Relaxed structures from a DFT study of Er on Si's site in GeSi3 (P-4m2)

They can include metastable forms and reference structures, such as a clean host or a free molecule. Learned potentials proposed many of the starting structures, and made any amorphous part.

A periodic cell (ErGe12Si35, charge +1), relaxed in HSE06:
48
Lattice="-3.8855 -7.7711 -5.4926 3.8855 -7.7711 5.4926 -7.7711 3.8855 5.4926" pbc="T T T"
Si -2.031 -5.819 -2.855
Si -5.777 -5.838 -2.818
Si -1.983 -11.606 -1.373
Si -5.845 -7.731 -1.416
Si -1.969 -7.705 -1.425
Si -5.844 -3.934 -1.425
Si -1.97 -3.936 -1.424
Ge -3.906 -7.762 -0.006
Ge -0.026 -7.679 -0.014
Ge -0.02 -3.953 -0.01
Ge -7.743 -3.867 0.039
Ge -3.9 -3.879 -0.016
Ge -3.918 -11.652 0.066
Er -0.043 -13.642 0.515
Si -3.918 -9.685 1.429
Si -7.763 -5.836 1.395
Si -3.878 -5.817 1.38
Si -3.872 -1.962 1.408
Si -0.054 -9.534 1.544
Si -0.019 -5.821 1.476
Si -7.772 -1.948 1.475
Si -0.006 -2.094 1.554
Si -5.813 -5.792 2.721
Si -5.884 -9.708 2.778
Si -2.017 -9.705 2.818
Si 1.924 -9.748 2.758
Si -9.675 -5.789 2.767
Si -1.976 -5.825 2.786
Si 1.967 -5.82 2.809
Si -5.803 -1.939 2.753
Si -1.981 -1.941 2.805
Si -5.78 -11.701 4.085
Si -1.965 -7.76 4.133
Si 1.88 -7.816 4.098
Si -5.786 -7.723 4.088
Si -5.832 -3.876 4.099
Si -1.956 -3.885 4.126
Si -5.828 -0.004 4.104
Ge -7.776 3.208 5.233
Ge -7.759 -7.162 5.311
Ge -0.028 -7.772 5.548
Ge -3.904 -3.883 5.517
Ge -3.886 -0.004 5.499
Ge -3.889 -7.784 5.557
Si -3.928 -5.819 6.904
Si -0.006 -5.832 6.947
Si -3.913 -1.935 6.904
Si -1.977 -5.862 8.217

A periodic cell (ErGe12Si35, net moment 1 μB), relaxed in HSE06:
48
Lattice="-3.8855 -7.7711 -5.4926 3.8855 -7.7711 5.4926 -7.7711 3.8855 5.4926" pbc="T T T"
Si -6.108 -6.063 -2.705
Si -1.99 -11.649 -1.499
Si -1.894 -7.828 -1.351
Si -5.969 -4.004 -1.365
Si -1.793 -3.926 -1.365
Si -5.911 -7.904 -1.335
Ge -3.869 -3.902 -0.075
Ge -3.893 -7.807 -0.028
Ge -7.87 -3.885 0.04
Ge -0.045 -15.134 0.192
Si 0.036 -9.691 1.348
Si -3.852 -5.836 1.322
Si -3.886 -9.76 1.359
Si -7.773 -5.848 1.401
Si 0.014 -5.787 1.411
Si -3.832 -1.972 1.366
Si -7.663 -1.935 1.399
Si 0.011 -1.724 1.381
Er -0.059 -12.433 2.216
Si -1.949 -9.822 2.718
Si -5.811 -9.744 2.723
Si -1.943 -5.889 2.723
Si -9.727 -5.803 2.719
Si -5.776 -5.781 2.661
Si -1.905 -2 2.726
Si -5.748 -1.937 2.732
Si 1.955 -9.752 2.771
Si 1.927 -5.886 2.769
Si -9.453 -2.049 2.834
Si -5.732 -7.732 3.947
Si -1.933 -7.853 4.054
Si -5.802 -3.883 4.063
Si -1.936 -3.946 4.063
Si -5.821 0.014 4.083
Si -5.947 -11.615 4.15
Si 1.993 -7.782 4.163
Ge -7.724 -7.687 5.161
Ge -3.876 -7.784 5.469
Ge -0.008 -7.807 5.469
Ge -3.875 -3.9 5.482
Ge 0.006 -3.933 5.472
Ge -7.735 -3.841 5.495
Ge -3.931 -0.06 5.56
Ge -7.699 0.116 5.579
Si -0.157 -5.869 6.878
Si -3.923 -5.84 6.875
Si -3.91 -1.996 6.929
Si -2.039 -5.792 8.268

A periodic cell (ErGe12Si35, charge -1), relaxed in HSE06:
48
Lattice="-3.8855 -7.7711 -5.4926 3.8855 -7.7711 5.4926 -7.7711 3.8855 5.4926" pbc="T T T"
Si -5.881 -5.821 -2.746
Si -1.951 -11.603 -1.453
Si -5.876 -7.74 -1.392
Si -1.902 -7.723 -1.397
Si -5.858 -3.887 -1.42
Si -1.929 -3.862 -1.395
Ge 0.007 -7.865 0.027
Ge -3.884 -7.751 -0.031
Ge -0.016 -3.974 0.046
Ge -3.891 -3.876 -0.024
Ge -7.762 -3.844 0.034
Er 0.013 -14.388 0.966
Si -0.033 -9.848 1.352
Si -3.889 -9.699 1.365
Si -0.014 -5.93 1.418
Si -7.773 -5.813 1.393
Si -3.882 -5.811 1.375
Si -0.01 -1.983 1.443
Si -7.749 -1.911 1.449
Si -3.873 -1.942 1.391
Si -1.958 -9.723 2.724
Si 1.89 -9.729 2.702
Si -5.829 -9.629 2.721
Si -9.706 -5.768 2.744
Si -5.813 -5.769 2.724
Si 1.924 -5.793 2.738
Si -1.957 -5.84 2.752
Si -9.673 -1.905 2.774
Si -5.801 -1.893 2.751
Si -1.958 -1.922 2.77
Si -5.777 -11.568 4.044
Si 1.852 -7.754 4.03
Si -1.96 -7.785 4.086
Si -5.849 -7.696 4.058
Si -1.941 -3.885 4.081
Si -5.837 -3.847 4.082
Si -5.848 0.049 4.097
Ge -7.784 2.76 4.654
Ge -7.793 -7.878 5.435
Ge -3.908 -7.774 5.488
Ge -0.024 -7.763 5.507
Ge -3.89 -3.883 5.476
Ge 0.007 -3.882 5.475
Ge -3.913 -0.003 5.516
Si -3.915 -5.817 6.877
Si -0.031 -5.821 6.892
Si -3.904 -1.948 6.893
Si -1.969 -5.781 8.216

A periodic cell (ErGe12Si35, charge +1), relaxed in DD-RSH-CAM:
48
Lattice="-3.8855 -7.7711 -5.4926 3.8855 -7.7711 5.4926 -7.7711 3.8855 5.4926" pbc="T T T"
Si -2.031 -5.822 -2.853
Si -5.772 -5.837 -2.817
Si -1.986 -11.613 -1.372
Si -5.839 -7.733 -1.422
Si -1.972 -7.714 -1.431
Si -5.835 -3.93 -1.43
Si -1.969 -3.93 -1.434
Ge -7.771 -7.768 -0.001
Ge -3.906 -7.758 -0.001
Ge -0.028 -7.688 -0.012
Ge -7.738 -3.876 0.036
Ge -3.894 -3.877 -0.015
Ge -0.021 -3.946 -0.006
Ge -3.921 -11.655 0.07
Er -0.044 -13.639 0.482
Si -3.918 -9.685 1.432
Si -7.762 -5.839 1.402
Si -3.874 -5.812 1.389
Si -3.88 -1.962 1.413
Si -0.018 -5.823 1.476
Si -7.771 -1.954 1.473
Si -0.057 -9.541 1.556
Si -0.013 -2.087 1.568
Si -5.812 -5.797 2.721
Si -5.887 -9.705 2.774
Si -2.021 -9.702 2.822
Si 1.925 -9.736 2.76
Si -9.676 -5.799 2.768
Si -1.972 -5.825 2.789
Si 1.972 -5.817 2.801
Si -5.81 -1.945 2.758
Si -1.991 -1.946 2.809
Si -5.779 -11.691 4.081
Si -1.967 -7.758 4.135
Si 1.881 -7.805 4.096
Si -5.781 -7.727 4.084
Si -5.833 -3.883 4.097
Si -1.962 -3.888 4.129
Si -5.832 -0.007 4.099
Ge -7.775 3.193 5.222
Ge -7.756 -7.148 5.299
Ge -0.026 -7.774 5.548
Ge -3.91 -3.884 5.523
Ge -3.889 -7.782 5.564
Si -3.925 -5.817 6.914
Si -3.91 -1.928 6.899
Si -0.005 -5.836 6.953
Si -1.973 -5.858 8.224

A periodic cell (ErGe12Si35, net moment 1 μB), relaxed in DD-RSH-CAM:
48
Lattice="-3.8855 -7.7711 -5.4926 3.8855 -7.7711 5.4926 -7.7711 3.8855 5.4926" pbc="T T T"
Si -6.108 -6.069 -2.703
Si -1.994 -11.661 -1.501
Si -1.895 -7.835 -1.356
Si -5.967 -4.004 -1.375
Si -1.798 -3.926 -1.376
Si -5.909 -7.913 -1.342
Ge -3.871 -3.906 -0.074
Ge -3.894 -7.802 -0.029
Ge -7.868 -3.893 0.035
Ge -0.048 -15.111 0.205
Si -3.854 -5.836 1.332
Si -3.891 -9.758 1.359
Si 0.042 -9.687 1.359
Si -7.771 -5.849 1.411
Si 0.014 -5.783 1.414
Si -3.837 -1.975 1.373
Si -7.663 -1.943 1.399
Si 0.014 -1.713 1.387
Er -0.059 -12.435 2.213
Si -1.954 -9.825 2.709
Si -5.814 -9.744 2.719
Si -1.941 -5.893 2.722
Si -9.725 -5.813 2.724
Si -5.777 -5.783 2.667
Si -1.906 -2.007 2.721
Si -5.753 -1.939 2.733
Si 1.928 -5.893 2.765
Si -9.451 -2.054 2.834
Si -5.723 -7.737 3.944
Si -1.93 -7.859 4.045
Si -1.931 -3.951 4.057
Si -5.801 -3.883 4.062
Si -5.824 0.014 4.076
Si -5.953 -11.607 4.153
Si 1.99 -7.779 4.169
Ge -7.722 -7.669 5.154
Ge -3.869 -7.788 5.471
Ge -0.014 -7.806 5.477
Ge -3.871 -3.895 5.48
Ge 0.005 -3.936 5.476
Ge -7.735 -3.84 5.495
Ge -3.931 -0.054 5.555
Ge -7.704 0.124 5.578
Si -0.159 -5.868 6.889
Si -3.916 -5.837 6.873
Si -3.912 -1.988 6.927
Si -5.804 -5.861 8.264
Si -2.041 -5.786 8.275

A periodic cell (ErGe12Si35, charge -1), relaxed in DD-RSH-CAM:
48
Lattice="-3.8855 -7.7711 -5.4926 3.8855 -7.7711 5.4926 -7.7711 3.8855 5.4926" pbc="T T T"
Er -3.872 -6.641 -4.524
Si -5.877 -5.813 -2.749
Si -1.948 -11.6 -1.458
Si -5.876 -7.736 -1.401
Si -1.903 -7.717 -1.405
Si -5.861 -3.883 -1.423
Si -1.928 -3.859 -1.397
Ge -3.876 -11.652 -0.018
Ge 0.005 -7.867 0.026
Ge -3.884 -7.75 -0.033
Ge -0.014 -3.976 0.047
Ge -3.892 -3.876 -0.025
Ge -7.765 -3.843 0.037
Si -0.034 -9.849 1.359
Si -3.89 -9.698 1.37
Si -0.015 -5.933 1.424
Si -7.772 -5.815 1.397
Si -3.881 -5.811 1.379
Si -0.009 -1.982 1.447
Si -3.871 -1.944 1.396
Si -7.752 -1.91 1.456
Si -1.959 -9.722 2.724
Si 1.892 -9.73 2.702
Si -5.83 -9.626 2.723
Si -9.705 -5.764 2.744
Si -5.811 -5.768 2.724
Si 1.926 -5.792 2.74
Si -5.8 -1.893 2.75
Si -1.958 -5.84 2.755
Si -9.681 -1.897 2.772
Si -1.956 -1.921 2.772
Si -5.782 -11.564 4.043
Si 1.856 -7.754 4.028
Si -1.958 -7.785 4.083
Si -5.851 -7.694 4.054
Si -1.94 -3.885 4.076
Si -5.838 -3.845 4.076
Si -5.848 0.05 4.089
Ge -7.783 2.744 4.646
Ge -7.792 -7.882 5.441
Ge -3.909 -7.776 5.488
Ge -0.021 -7.763 5.51
Ge -3.89 -3.883 5.474
Ge -3.912 -0.004 5.514
Si -3.915 -5.818 6.878
Si -0.031 -5.818 6.897
Si -3.905 -1.949 6.897
Si -1.97 -5.779 8.216

A periodic cell (ErGe12Si35, charge -1), relaxed in HSE06:
48
Lattice="-3.8855 -7.7711 -5.4926 3.8855 -7.7711 5.4926 -7.7711 3.8855 5.4926" pbc="T T T"
Si -5.878 -5.853 -2.722
Si -2.008 -11.711 -1.462
Si -5.835 -7.788 -1.408
Si -1.91 -7.779 -1.417
Si -5.867 -3.922 -1.379
Si -1.88 -3.898 -1.394
Ge -7.763 -7.779 0.009
Ge -3.864 -7.774 -0.03
Ge -0.005 -7.69 0.041
Ge -7.79 -3.883 0.033
Ge -3.858 -3.868 -0.038
Ge 0.021 -3.793 0.043
Er -0.026 -12.844 0.945
Si -3.84 -5.811 1.344
Si -3.882 -9.717 1.376
Si -0.019 -9.7 1.433
Si -7.751 -5.842 1.408
Si 0.004 -5.738 1.427
Si -3.853 -1.95 1.389
Si 0.027 -1.821 1.364
Si -7.735 -1.956 1.453
Si -5.818 -9.789 2.725
Si -9.711 -5.826 2.731
Si -5.769 -5.848 2.709
Si -1.941 -5.824 2.749
Si -1.903 -1.936 2.716
Si -1.973 -9.753 2.769
Si -5.781 -1.975 2.754
Si -9.661 -1.934 2.771
Si -5.735 -7.83 4.028
Si 1.943 -7.841 4.049
Si -5.828 -11.726 4.066
Si -1.927 -7.792 4.075
Si -5.836 -3.916 4.092
Si -1.931 -3.88 4.077
Si -5.826 -0.034 4.096
Ge -7.763 -6.664 4.651
Ge -7.783 -11.572 5.437
Ge -3.852 -7.803 5.515
Ge 0.021 -7.777 5.483
Ge -3.885 -3.881 5.483
Ge -0.006 -3.917 5.514
Si -0.024 -5.859 6.918
Si -3.902 -5.837 6.866
Si -3.889 -1.952 6.89
Si -5.831 -5.884 8.213
Si -1.967 -5.883 8.219
Si -5.825 -2.006 8.237

A periodic cell (ErGe12Si35, charge -1), relaxed in DD-RSH-CAM:
48
Lattice="-3.8855 -7.7711 -5.4926 3.8855 -7.7711 5.4926 -7.7711 3.8855 5.4926" pbc="T T T"
Si -5.872 -5.868 -2.725
Si -2.001 -11.715 -1.461
Si -5.836 -7.796 -1.407
Si -1.909 -7.78 -1.422
Si -5.866 -3.932 -1.386
Si -1.88 -3.905 -1.402
Ge -7.766 -7.78 0.011
Ge -3.863 -7.775 -0.03
Ge -0.003 -7.686 0.04
Ge -7.789 -3.883 0.029
Ge -3.857 -3.869 -0.041
Ge 0.02 -3.789 0.043
Er -0.035 -12.802 0.95
Si -3.839 -5.813 1.347
Si -3.883 -9.718 1.38
Si -0.021 -9.7 1.438
Si -7.749 -5.84 1.41
Si 0.004 -5.734 1.434
Si -3.852 -1.952 1.392
Si 0.027 -1.814 1.369
Si -7.735 -1.958 1.456
Si -5.82 -9.791 2.726
Si -9.708 -5.827 2.731
Si -5.768 -5.849 2.709
Si -1.903 -1.941 2.717
Si -1.975 -9.759 2.772
Si -1.941 -5.83 2.75
Si -5.779 -1.974 2.753
Si -9.669 -1.942 2.761
Si -5.741 -7.835 4.028
Si 1.947 -7.844 4.05
Si -5.83 -11.726 4.064
Si -1.929 -7.797 4.074
Si -5.835 -3.915 4.085
Si -1.928 -3.885 4.073
Si -5.826 -0.034 4.091
Ge -7.762 -6.634 4.634
Ge -7.781 -11.553 5.448
Ge -3.855 -7.803 5.517
Ge 0.022 -7.777 5.484
Ge -3.884 -3.88 5.482
Ge -0.003 -3.918 5.517
Si -0.023 -5.861 6.924
Si -3.905 -5.836 6.869
Si -3.891 -1.953 6.894
Si -5.832 -5.886 8.215
Si -1.969 -5.883 8.22
Si -5.824 -2.01 8.241

A periodic cell (ErGe12Si35, atomic moments summing to 0.6 μB), relaxed in r2SCAN:
48
Lattice="-3.8855 -7.7711 -5.4926 3.8855 -7.7711 5.4926 -7.7711 3.8855 5.4926" pbc="T T T"
Er -3.851 -6.97 -3.317
Si -6.077 -5.676 -2.679
Si -5.931 -7.679 -1.37
Si -1.797 -7.683 -1.355
Si -1.883 -11.654 -1.347
Si -5.902 -3.801 -1.349
Si -1.918 -3.786 -1.323
Ge -3.866 -7.719 -0.038
Ge -3.91 -3.868 0.004
Ge -7.814 -3.836 0.059
Ge -0.015 -12.032 0.16
Si -0.041 -9.924 1.381
Si -3.889 -9.687 1.35
Si 0.005 -5.859 1.409
Si -7.762 -5.802 1.421
Si -3.902 -5.809 1.409
Si 0.054 -1.957 1.365
Si -7.671 -1.886 1.416
Si -3.849 -1.926 1.39
Si -5.817 -9.689 2.711
Si -1.964 -9.682 2.725
Si 1.888 -9.737 2.689
Si -1.943 -5.788 2.733
Si -1.919 -1.857 2.727
Si -5.833 -5.856 2.781
Si -9.68 -5.772 2.793
Si 1.926 -5.792 2.751
Si -5.758 -1.942 2.751
Si -9.448 -1.755 2.848
Si -5.754 -11.685 3.976
Si 1.868 -7.795 3.975
Si -5.898 -7.816 4.141
Si -1.947 -7.737 4.061
Si -5.815 -3.897 4.085
Si -1.934 -3.828 4.062
Si -5.82 0.009 4.066
Ge -3.891 -7.763 5.459
Ge 0.001 -7.778 5.46
Ge -3.879 -3.876 5.483
Ge 0.001 -3.868 5.461
Ge -7.743 -0.021 5.505
Ge -7.698 -3.986 5.577
Ge -3.938 0 5.55
Si -0.082 -5.831 6.832
Si -3.928 -5.836 6.865
Si -3.903 -1.962 6.909
Si -1.977 -5.857 8.168
Ge -3.884 -3.985 10.643
